Relaxed structures from a DFT study of gaseous ZnMe(SiMe3); name: methyl(trimethylsilyl)zinc

They can include metastable forms and fragments. An ion may have rearranged or come apart. Learned potentials proposed many of the starting structures.

The neutral form of ZnMe(SiMe3) (4 C, 12 H, 1 Si and 1 Zn atoms, singlet), relaxed in ωB97X-D3(BJ):
18
pbc="F F F"
Zn 1.267 1.19 -0.146
C 2.689 2.528 -0.308
H 2.305 3.549 -0.142
H 3.493 2.355 0.428
H 3.151 2.509 -1.31
C -0.169 -1.886 -1.113
Si -0.457 -0.43 0.052
C -2.143 0.307 -0.366
C -0.555 -1.116 1.806
H 0.785 -2.394 -0.896
H -0.144 -1.563 -2.166
H -0.977 -2.629 -1.008
H -2.399 1.14 0.308
H -2.932 -0.458 -0.269
H -2.173 0.69 -1.398
H -1.36 -1.867 1.882
H -0.767 -0.322 2.54
H 0.387 -1.603 2.103

The cation of ZnMe(SiMe3) (4 C, 12 H, 1 Si and 1 Zn atoms, charge +1, doublet), relaxed in ωB97X-D3(BJ):
18
pbc="F F F"
Zn 1.215 1.137 -0.14
C 2.652 2.481 -0.296
H 2.175 3.471 -0.28
H 3.324 2.34 0.562
H 3.169 2.296 -1.249
C -0.125 -1.883 -1.167
Si -0.663 -0.62 0.073
C -2.153 0.381 -0.374
C -0.508 -1.104 1.852
H 0.848 -2.331 -0.918
H -0.091 -1.481 -2.19
H -0.876 -2.695 -1.155
H -2.326 1.214 0.324
H -3.03 -0.29 -0.312
H -2.107 0.77 -1.402
H -1.281 -1.868 2.053
H -0.691 -0.262 2.536
H 0.468 -1.556 2.082

The anion of ZnMe(SiMe3) (4 C, 12 H, 1 Si and 1 Zn atoms, charge -1, doublet), relaxed in ωB97X-D3(BJ):
18
pbc="F F F"
Zn 1.271 1.492 0.541
C 2.442 2.494 -0.77
H 3.076 3.257 -0.291
H 3.107 1.791 -1.31
H 1.819 3.002 -1.533
C 0.385 -1.932 -0.333
Si -0.343 -0.3 0.341
C -1.796 0.079 -0.84
C -1.194 -0.814 1.961
H 1.205 -2.293 0.312
H 0.799 -1.792 -1.346
H -0.382 -2.727 -0.383
H -2.344 0.98 -0.513
H -2.516 -0.76 -0.878
H -1.434 0.266 -1.865
H -1.916 -1.636 1.798
H -1.732 0.04 2.405
H -0.449 -1.146 2.703
